Relaxed point defects in GeAs2Se4 (R-3m)

Each is one defect in a periodic cell, named by the atoms that it adds and removes. Nearby atoms may have rearranged, and its site needn't be the most stable one. Unless it was free, the lattice is the bulk crystal's, which may come from another functional.

Zn in place of one As atom (As13Ge7Se28Zn, charge -1), relaxed in r2SCAN+rVV10:
49
Lattice="-9.5497 -3.3081 0 -7.6398 6.6162 0 -1.9099 -1.1027 -12.5644" pbc="T T T"
Ge -7.686 2.237 -12.554
Ge -13.398 -1.144 -12.543
Ge -5.723 -1.124 -12.537
Ge -15.227 2.209 -12.517
Se -9.548 -3.315 -10.95
Se -15.29 0.009 -10.967
Se -11.456 -0.001 -10.961
Se -7.641 -0.003 -10.958
Se -3.83 -0.034 -10.936
Se -13.329 3.333 -10.945
Se -9.586 3.331 -10.911
As -11.393 -2.266 -9.152
As -7.575 -2.191 -9.201
As -13.3 1.076 -9.15
As -9.547 1.11 -9.184
As -5.695 1.072 -9.197
As -7.6 4.396 -9.184
Zn -11.411 4.43 -9.009
Se -13.318 -1.114 -7.773
Se -9.467 -1.104 -7.808
Se -5.704 -1.05 -7.826
Se -15.222 2.22 -7.799
Se -11.429 2.19 -7.814
Se -7.605 2.219 -7.791
Se -9.46 5.54 -7.803
Se -9.598 -3.329 -4.785
Se -11.518 -0.016 -4.787
Se -7.716 -0.029 -4.796
Se -3.881 -0.012 -4.794
Se -13.432 3.3 -4.791
Se -9.614 3.29 -4.81
Se -5.77 3.302 -4.802
As -7.67 -2.206 -3.362
As -13.4 1.097 -3.394
As -9.575 1.117 -3.403
As -5.762 1.103 -3.388
As -11.491 4.401 -3.376
As -7.663 4.45 -3.398
As -11.522 -2.197 -3.344
Se -5.736 -1.093 -1.656
Se -3.834 2.207 -1.668
Se -9.555 5.524 -1.657
Se -9.578 -1.107 -1.639
Se -15.301 2.22 -1.646
Se -11.469 2.218 -1.644
Se -7.654 2.201 -1.641
Ge -7.646 0.001 -0.007
Ge -17.183 3.305 -0.004
Ge -9.549 3.287 -0.002

Be in place of one As atom (As13BeGe7Se28, charge -1), relaxed in r2SCAN+rVV10:
49
Lattice="-9.5497 -3.3081 0 -7.6398 6.6162 0 -1.9099 -1.1027 -12.5644" pbc="T T T"
Ge -9.587 -1.07 -12.52
Ge -7.67 2.349 -12.525
Ge -13.328 -1.146 -12.427
Ge -15.253 2.252 -12.433
Se -9.518 -3.376 -10.996
Se -11.444 -0.078 -10.989
Se -7.669 -0.064 -10.903
Se -3.851 -0.058 -10.94
Se -15.284 -0.029 -10.939
Se -9.536 3.235 -10.93
Se -13.347 3.269 -10.902
As -9.415 1.326 -9.291
As -7.673 -2.076 -9.226
As -5.447 1 -9.235
As -13.319 1.38 -9.245
As -7.559 4.368 -9.094
As -11.415 -2.255 -8.941
Be -11.45 4.48 -8.325
Se -11.435 2.356 -7.878
Se -5.656 -1.106 -7.819
Se -15.241 2.141 -7.795
Se -7.64 2.22 -7.796
Se -13.289 -1.253 -7.718
Se -9.487 -1.212 -7.727
Se -9.557 5.446 -7.71
Se -9.602 -3.37 -4.866
Se -11.599 -0.051 -4.9
Se -13.418 3.214 -4.922
Se -5.831 3.222 -4.886
Se -7.629 -0.113 -4.844
Se -3.897 -0.051 -4.784
Se -9.584 3.289 -4.782
As -13.424 1.129 -3.676
As -7.674 -2.124 -3.478
As -7.676 4.523 -3.487
As -11.616 -2.1 -3.416
As -5.787 1.071 -3.419
As -11.499 4.499 -3.269
As -9.599 1.362 -3.247
Se -9.551 -1.193 -1.656
Se -5.748 -1.164 -1.695
Se -3.836 2.125 -1.687
Se -11.451 2.164 -1.697
Se -7.692 2.152 -1.657
Se -9.598 5.481 -1.678
Se -15.321 2.147 -1.583
Ge -9.441 -3.236 -0.167
Ge -3.802 0.108 -0.136
Ge -9.583 3.26 -0.032

Tl in place of one Ge atom (As14Ge6Se28Tl, charge -1), relaxed in r2SCAN+rVV10:
49
Lattice="-9.5497 -3.3081 0 -7.6398 6.6162 0 -1.9099 -1.1027 -12.5644" pbc="T T T"
Ge -7.644 2.087 -12.56
Ge -5.823 -1.073 -12.476
Ge -11.494 2.105 -12.544
Se -11.466 -0.011 -10.995
Se -7.643 -0.01 -10.978
Se -15.251 -0.019 -10.91
Se -13.353 3.312 -10.947
Se -9.508 3.164 -10.765
Se -9.46 -3.246 -10.739
Se -3.932 0.04 -10.746
As -13.362 1.053 -9.195
As -11.242 -2.256 -9.054
As -7.727 -2.332 -9.14
As -5.518 1.081 -9.102
As -9.544 1.31 -9.056
As -7.618 4.333 -9.132
As -11.522 4.481 -9.114
Se -15.205 2.146 -7.765
Se -9.468 5.547 -7.76
Se -13.325 -1.038 -7.716
Se -5.558 -1.041 -7.689
Se -11.482 2.218 -7.733
Se -9.434 -1.25 -7.642
Se -7.753 2.311 -7.648
Se -11.349 -0.103 -4.933
Se -13.539 3.248 -4.892
Se -5.775 3.243 -4.869
Se -9.666 3.459 -4.937
Se -9.63 -3.34 -4.822
Se -7.615 -0.011 -4.85
Se -3.893 0.062 -4.818
As -7.581 -2.276 -3.461
As -9.554 0.893 -3.521
As -13.584 1.13 -3.477
As -7.857 4.465 -3.522
As -11.483 -2.122 -3.438
As -5.735 1.155 -3.385
As -11.373 4.539 -3.435
Se -9.59 -0.957 -1.807
Se -15.167 2.165 -1.827
Se -9.641 5.451 -1.83
Se -3.848 2.223 -1.662
Se -5.747 -1.107 -1.625
Se -11.456 2.215 -1.597
Se -7.634 2.216 -1.578
Ge -13.276 3.28 -0.101
Tl -9.548 -3.307 -0.003
Ge -11.458 0.119 -0.005
Ge -7.602 0.1 -0.027

Cr in place of one As atom (As13CrGe7Se28, charge +3, atomic moments summing to 1.9 μB), loosely relaxed in r2SCAN+rVV10:
49
Lattice="-9.5497 -3.3081 0 -7.6398 6.6162 0 -1.9099 -1.1027 -12.5644" pbc="T T T"
Ge -9.554 -1.127 -12.452
Ge -7.602 2.25 -12.502
Ge -15.357 2.159 -12.42
Se -15.297 -0.009 -11.056
Se -9.534 -3.364 -11.034
Se -7.663 0.03 -10.951
Se -3.822 -0.183 -10.919
Se -11.4 -0.002 -10.87
Se -13.227 3.295 -10.821
Se -9.636 3.369 -10.837
Cr -11.458 4.422 -9.379
As -9.613 1.055 -9.337
As -7.665 -2.124 -9.159
As -13.313 1.259 -9.095
As -11.522 -2.203 -9.017
As -5.744 1.091 -9.022
As -7.683 4.395 -9.023
Se -5.675 -1.126 -7.872
Se -11.438 2.32 -7.885
Se -9.519 -1.094 -7.784
Se -15.223 2.34 -7.769
Se -9.638 5.416 -7.814
Se -13.322 -1.171 -7.695
Se -7.558 2.249 -7.702
Se -9.67 -3.211 -4.889
Se -3.861 -0.175 -4.85
Se -11.584 -0.078 -4.929
Se -13.244 3.24 -4.896
Se -5.79 3.448 -4.908
Se -7.598 -0.103 -4.766
Se -9.486 3.278 -4.744
As -13.373 1.104 -3.677
As -11.509 -2.198 -3.604
As -7.554 4.383 -3.509
As -7.793 -2.119 -3.37
As -5.768 0.854 -3.382
As -11.473 4.363 -3.447
As -9.521 1.257 -3.142
Se -5.721 -1.039 -1.727
Se -7.67 2.227 -1.7
Se -9.516 -1.196 -1.645
Se -11.36 2.163 -1.585
Se -9.606 5.551 -1.527
Se -15.217 2.229 -1.431
Se -3.875 2.249 -1.4
Ge -11.477 0.023 -0.069
Ge -3.768 0.038 -0.053
Ge -9.547 3.365 -0.011
Ge -7.66 6.567 -0.028

Cr in place of one As atom (As13CrGe7Se28, charge +1, atomic moments summing to 1.9 μB), loosely relaxed in r2SCAN+rVV10:
49
Lattice="-9.5497 -3.3081 0 -7.6398 6.6162 0 -1.9099 -1.1027 -12.5644" pbc="T T T"
Ge -5.73 -1.119 -12.552
Ge -9.56 -1.128 -12.508
Ge -15.319 2.165 -12.535
Ge -11.461 2.177 -12.546
Se -9.554 -3.3 -10.957
Se -15.288 0.021 -10.961
Se -11.461 0.002 -10.955
Se -7.627 0.008 -10.954
Se -3.824 -0.101 -10.852
Se -13.257 3.35 -10.909
Se -9.639 3.361 -10.846
Cr -11.46 4.421 -9.383
As -5.711 1.031 -9.191
As -9.556 1.148 -9.189
As -7.627 4.373 -9.16
As -11.434 -2.256 -9.133
As -7.624 -2.194 -9.149
As -13.316 1.07 -9.127
Se -5.627 -1.111 -7.882
Se -11.441 2.311 -7.884
Se -9.611 5.481 -7.887
Se -13.311 -1.101 -7.767
Se -9.464 -1.101 -7.785
Se -15.235 2.227 -7.785
Se -7.639 2.223 -7.787
Se -9.628 -3.308 -4.788
Se -11.54 -0.04 -4.788
Se -7.661 -0.006 -4.776
Se -3.842 -0.029 -4.795
Se -13.413 3.29 -4.799
Se -9.593 3.3 -4.788
Se -5.801 3.31 -4.78
As -11.488 -2.241 -3.395
As -7.645 -2.204 -3.387
As -13.384 1.102 -3.447
As -9.541 1.109 -3.368
As -11.446 4.449 -3.385
As -7.677 4.401 -3.384
As -5.779 1.102 -3.335
Se -7.655 2.204 -1.653
Se -9.547 -1.096 -1.62
Se -5.727 -1.067 -1.605
Se -15.285 2.24 -1.601
Se -11.45 2.185 -1.589
Se -3.851 2.215 -1.586
Se -9.569 5.51 -1.618
Ge -9.525 -3.291 -0.029
Ge -11.436 0.055 -0.043
Ge -5.665 3.295 -0.026

Cr in place of one As atom (As13CrGe7Se28, charge -1, atomic moments summing to 3.3 μB), loosely relaxed in r2SCAN+rVV10:
49
Lattice="-9.5497 -3.3081 0 -7.6398 6.6162 0 -1.9099 -1.1027 -12.5644" pbc="T T T"
Ge -11.437 -4.396 -12.546
Ge -9.554 -1.117 -12.522
Ge -5.747 -1.143 -12.526
Ge -15.28 2.178 -12.54
Ge -11.476 2.162 -12.511
Se -9.563 -3.291 -10.951
Se -15.287 0.027 -10.96
Se -11.465 0.01 -10.963
Se -7.643 0.007 -10.954
Se -3.831 -0.115 -10.854
Se -13.3 3.337 -10.907
Se -9.607 3.351 -10.874
Cr -11.417 4.425 -9.312
As -5.694 1.047 -9.176
As -9.535 1.16 -9.159
As -7.61 4.424 -9.167
As -11.426 -2.284 -9.112
As -7.618 -2.16 -9.123
As -13.311 1.095 -9.144
Se -5.661 -1.064 -7.853
Se -11.429 2.285 -7.856
Se -13.317 -1.104 -7.756
Se -9.451 -1.072 -7.772
Se -15.226 2.235 -7.776
Se -7.623 2.24 -7.786
Se -9.496 5.533 -7.817
Se -9.616 -3.333 -4.798
Se -11.515 -0.007 -4.797
Se -7.719 -0.017 -4.799
Se -3.869 -0.045 -4.797
Se -13.444 3.296 -4.82
Se -9.605 3.308 -4.817
Se -5.759 3.28 -4.803
As -7.642 -2.243 -3.406
As -13.396 1.064 -3.419
As -9.568 1.061 -3.422
As -7.706 4.376 -3.387
As -11.484 4.463 -3.392
As -11.45 -2.264 -3.345
As -5.776 1.104 -3.349
Se -5.742 -1.092 -1.651
Se -7.639 2.209 -1.653
Se -9.556 5.522 -1.677
Se -9.575 -1.103 -1.637
Se -15.289 2.239 -1.621
Se -11.471 2.182 -1.593
Se -3.845 2.21 -1.643
Ge -11.459 0.055 -0.05
Ge -5.705 3.3 -0.041

Cr in place of one As atom (As13CrGe7Se28, atomic moments summing to 2.6 μB), loosely relaxed in r2SCAN+rVV10:
49
Lattice="-9.5497 -3.3081 0 -7.6398 6.6162 0 -1.9099 -1.1027 -12.5644" pbc="T T T"
Ge -5.738 -1.117 -12.553
Ge -9.558 -1.128 -12.514
Ge -15.315 2.165 -12.542
Ge -11.466 2.176 -12.539
Se -15.287 0.025 -10.96
Se -9.555 -3.301 -10.949
Se -11.459 0.005 -10.935
Se -7.64 0.012 -10.937
Se -13.28 3.346 -10.885
Se -3.828 -0.082 -10.849
Se -9.621 3.345 -10.848
Cr -11.438 4.422 -9.368
As -9.537 1.141 -9.174
As -5.691 1.054 -9.183
As -7.63 4.377 -9.153
As -11.448 -2.263 -9.131
As -7.621 -2.182 -9.142
As -13.314 1.101 -9.13
Se -5.608 -1.098 -7.87
Se -11.425 2.326 -7.855
Se -13.318 -1.094 -7.759
Se -9.479 -1.096 -7.767
Se -15.256 2.228 -7.772
Se -7.611 2.22 -7.768
Se -9.613 5.469 -7.84
Se -9.607 -3.317 -4.802
Se -11.521 -0.012 -4.807
Se -7.689 -0.004 -4.792
Se -3.859 -0.048 -4.787
Se -13.422 3.296 -4.803
Se -9.602 3.294 -4.792
Se -5.771 3.305 -4.783
As -11.481 -2.253 -3.399
As -7.648 -2.222 -3.403
As -13.381 1.072 -3.444
As -9.555 1.104 -3.384
As -11.476 4.44 -3.376
As -7.684 4.389 -3.387
As -5.791 1.093 -3.35
Se -7.647 2.214 -1.665
Se -9.56 5.523 -1.656
Se -9.559 -1.107 -1.629
Se -5.722 -1.076 -1.635
Se -15.29 2.235 -1.613
Se -11.451 2.197 -1.592
Se -3.834 2.224 -1.624
Ge -11.436 0.053 -0.058
Ge -9.529 -3.296 -0.021
Ge -5.67 3.29 -0.046

Cr in place of one As atom (As13CrGe7Se28, charge +2, atomic moments summing to 0.7 μB), loosely relaxed in r2SCAN+rVV10:
49
Lattice="-9.5497 -3.3081 0 -7.6398 6.6162 0 -1.9099 -1.1027 -12.5644" pbc="T T T"
Ge -9.551 -1.121 -12.513
Ge -15.321 2.18 -12.523
Se -15.273 0.013 -10.955
Se -9.54 -3.314 -10.935
Se -11.451 0.005 -10.924
Se -7.628 0.007 -10.938
Se -3.805 -0.206 -10.842
Se -13.223 3.365 -10.846
Se -9.7 3.423 -10.846
Cr -11.419 4.425 -9.426
As -11.468 -2.254 -9.159
As -7.574 -2.194 -9.165
As -13.319 1.102 -9.167
As -9.567 1.079 -9.182
As -7.615 4.41 -9.156
As -5.739 1.069 -9.135
Se -5.514 -1.144 -7.908
Se -11.424 2.41 -7.939
Se -9.653 5.436 -7.912
Se -13.329 -1.072 -7.776
Se -9.5 -1.058 -7.787
Se -15.253 2.229 -7.787
Se -7.591 2.165 -7.768
Se -9.633 -3.288 -4.808
Se -3.864 -0.06 -4.799
Se -11.582 -0.04 -4.802
Se -7.64 -0.009 -4.758
Se -13.404 3.278 -4.806
Se -9.586 3.27 -4.784
Se -5.802 3.314 -4.764
As -13.389 1.083 -3.486
As -11.496 -2.248 -3.424
As -7.675 -2.168 -3.387
As -11.481 4.425 -3.419
As -7.672 4.431 -3.377
As -5.765 1.084 -3.337
As -9.548 1.163 -3.348
Se -7.672 2.207 -1.654
Se -9.531 -1.162 -1.587
Se -5.726 -1.07 -1.618
Se -11.434 2.179 -1.575
Se -9.577 5.52 -1.61
Se -15.318 2.246 -1.545
Se -3.836 2.216 -1.544
Ge -3.839 -0.007 -0.011
Ge -11.426 0.065 -0.05
Ge -9.546 3.29 -0.02
Ge -5.657 3.292 -0.015
Ge -7.637 6.605 -0.021
